Relaxed point defects in Mg8Al3Ag4ZnTe16 (P1)

Each is one defect in a periodic cell, named by the atoms that it adds and removes. Nearby atoms may have rearranged, and its site needn't be the most stable one. Unless it was free, the lattice is the bulk crystal's, which may come from another functional.

One Mg vacancy (Ag8Al6Mg15Te32Zn2), relaxed in r2SCAN:
63
Lattice="9.0362 -9.0377 0.002 -18.0876 -0.0152 -0.0089 27.1253 0.0194 -12.5825" pbc="T T T"
Mg 27.12 -9.003 -12.567
Al 13.543 -4.55 -12.563
Al 22.572 -4.538 -12.539
Ag 27.141 -4.919 -12.295
Ag 18.124 -4.142 -12.328
Te 15.705 -4.562 -11.062
Te 11.429 -4.563 -10.972
Te 20.448 -4.641 -10.961
Te 24.738 -4.447 -11.039
Te 16.745 -9.007 -10.875
Te 24.893 -9.024 -10.919
Te 29.326 -8.948 -10.858
Te 19.56 -8.921 -10.827
Zn 11.363 -6.779 -9.413
Mg 15.939 -6.784 -9.367
Mg 24.81 -6.741 -9.406
Mg 15.768 -2.275 -9.417
Mg 20.402 -2.265 -9.413
Mg 6.932 -2.213 -9.376
Mg 11.19 -2.227 -9.385
Zn 20.197 -6.812 -9.318
Te 13.567 -6.856 -7.898
Te 22.436 -6.862 -7.894
Te 9.123 -6.643 -7.924
Te 18.086 -2.371 -7.852
Te 4.614 -2.162 -7.855
Te 13.479 -2.169 -7.834
Te 18.136 -6.605 -7.681
Te 9.062 -2.398 -7.639
Ag 9.027 -9.008 -6.431
Al 13.607 -9.022 -6.39
Al 22.494 -9.022 -6.381
Al 9.078 -4.605 -6.258
Ag 4.521 -4.542 -6.34
Ag 13.566 -4.538 -6.309
Ag 18.073 -9.001 -6.192
Al 0.021 -4.442 -6.243
Te 6.605 -9.03 -4.979
Te 2.4 0 -4.957
Te 15.664 -9.021 -4.754
Te 6.884 -4.61 -4.797
Te -2.165 -4.442 -4.777
Te 2.186 -4.433 -4.761
Te 11.223 -4.601 -4.746
Te -6.658 -0.009 -4.736
Mg 6.805 -6.9 -3.235
Mg 11.273 -6.907 -3.213
Mg -2.297 -6.726 -3.179
Mg 2.282 -6.725 -3.175
Mg -6.774 -2.326 -3.166
Mg 6.748 -2.319 -3.183
Mg -2.257 -2.131 -3.223
Mg 2.223 -2.132 -3.215
Te 9.032 -7.623 -1.69
Te -0.007 -6.822 -1.672
Te -9.058 -2.219 -1.65
Te -0.012 -1.393 -1.682
Te -4.583 -6.674 -1.526
Te 4.573 -6.675 -1.531
Te -4.495 -2.407 -1.501
Te 4.451 -2.411 -1.516
Ag -13.218 -0.033 -0.235
Ag -4.944 -0.011 -0.224
